Relaxed structures from a DFT study of the aqueous cleavage of the Al-O bond of Al(OH)2(H2O)-OSi(OH)3 (a cluster model of a silicate of Al) by HCl; 3 further explicit waters, its parts already together

They can include metastable forms and fragments. Learned potentials proposed many of the starting structures.

The reactants' complex (1 Al, 1 Cl, 14 H, 10 O and 1 Si atoms, singlet), relaxed in B3LYP-D4 in a continuum of water:
27
pbc="F F F"
O 1.713 2.413 -2.887
Si 0.84 1.35 -1.993
O 0.805 -0.064 -2.816
O -0.669 2.02 -1.863
O 1.385 1.169 -0.5
Al 1.32 0.629 1.128
O 0.974 -1.163 1.083
O 2.594 1.013 2.22
O -0.169 1.389 1.853
Cl -2.872 -1.716 0.031
O -2.152 1.309 0.344
O -1 -1.968 2.535
O -0.031 -2.073 -1.161
H 2.585 2.142 -3.209
H 0.492 -0.85 -2.307
H -1.166 2.198 -2.676
H 0.272 -1.512 1.737
H 3.453 0.579 2.132
H -1.055 1.356 1.274
H -0.386 1.266 2.791
H -0.96 -2.888 2.839
H -2.413 0.362 0.225
H -1.722 1.571 -0.505
H -1.683 -1.959 1.819
H 0.699 -1.549 0.193
H -0.985 -2.025 -0.889
H 0.133 -2.999 -1.399

The products' complex (1 Al, 1 Cl, 14 H, 10 O and 1 Si atoms, singlet), relaxed in B3LYP-D4 in a continuum of water:
27
pbc="F F F"
O -0.988 1.2 2.001
Si -0.771 -0.416 2.154
O 0.793 -0.838 1.924
O -1.076 -0.811 3.715
O -1.763 -1.26 1.171
Al 1.424 -0.769 -1.778
O 1.444 -1.829 -0.393
O -0.001 -0.997 -2.759
O 1.365 0.906 -1.055
Cl 3.257 -0.871 -2.933
O -1.011 1.912 -0.65
O 2.549 1.154 1.231
O -2.184 -0.385 -1.357
H -1.006 1.574 1.089
H 1.031 -1.29 1.054
H -1.916 -0.524 4.104
H 1.491 -2.788 -0.506
H -3.015 -0.586 -1.812
H 0.462 1.349 -0.957
H 1.871 1.072 -0.185
H -0.024 -0.631 -3.654
H -1.292 2.754 -1.04
H -1.614 1.207 -1.003
H -1.932 -0.956 0.242
H 1.965 0.499 1.685
H -1.441 -0.679 -1.958
H 2.383 2.002 1.672

An intermediate (1 Al, 1 Cl, 14 H, 10 O and 1 Si atoms, singlet), relaxed in B3LYP-D4 in a continuum of water:
27
pbc="F F F"
O 0.736 2.728 2.317
Si 0.686 1.708 1.028
O 1.806 0.539 1.372
O 1.097 2.575 -0.294
O -0.715 0.954 0.868
Al -1.758 -0.065 -0.058
O -0.822 -1.505 -0.666
O -2.306 0.821 -1.462
O 0.025 -3.261 1.003
Cl -3.344 -0.874 1.173
O 1.041 -0.841 -2.348
O -0.017 1.659 -2.591
O 1.103 -1.661 2.887
H 0.287 3.583 2.238
H 2.727 0.808 1.51
H 0.744 0.073 -2.582
H -0.493 -2.222 -0.014
H -0.942 1.425 -2.3
H -0.71 -3.768 1.383
H 0.393 -2.72 1.753
H -2.93 0.396 -2.067
H -0.083 -1.313 -1.339
H 1.028 -1.34 -3.178
H -0.099 2.22 -3.376
H 0.734 2.286 -1.17
H 1.361 -0.855 2.382
H 0.451 -1.353 3.535

An intermediate (1 Al, 1 Cl, 14 H, 10 O and 1 Si atoms, singlet), relaxed in B3LYP-D4 in a continuum of water:
27
pbc="F F F"
O -0.533 2.186 1.534
Si -0.523 0.638 2.021
O -1.996 0.419 2.693
O 0.694 0.251 3.019
O -0.319 -0.366 0.696
Al 1.198 -1.53 0.059
O 0 -2.401 -0.912
O 1.572 -1.838 1.763
O 1.9 0.047 -0.65
Cl 3.042 -2.671 -0.775
O -1.38 1.625 -2.526
O 0.63 2.274 -0.909
O -1.995 -0.749 -1.269
H -0.072 2.374 0.677
H -2.142 -0.37 3.237
H 1.173 -0.581 2.711
H 0.357 -3.06 -1.521
H 2.403 -2.301 1.937
H 2.7 0.02 -1.198
H 1.422 0.938 -0.78
H -1.076 -0.394 0.032
H -2.143 2.22 -2.457
H -1.682 0.771 -2.137
H -0.121 2.112 -1.553
H 1.145 3.019 -1.257
H -1.374 -1.528 -1.348
H -2.879 -1.105 -1.088
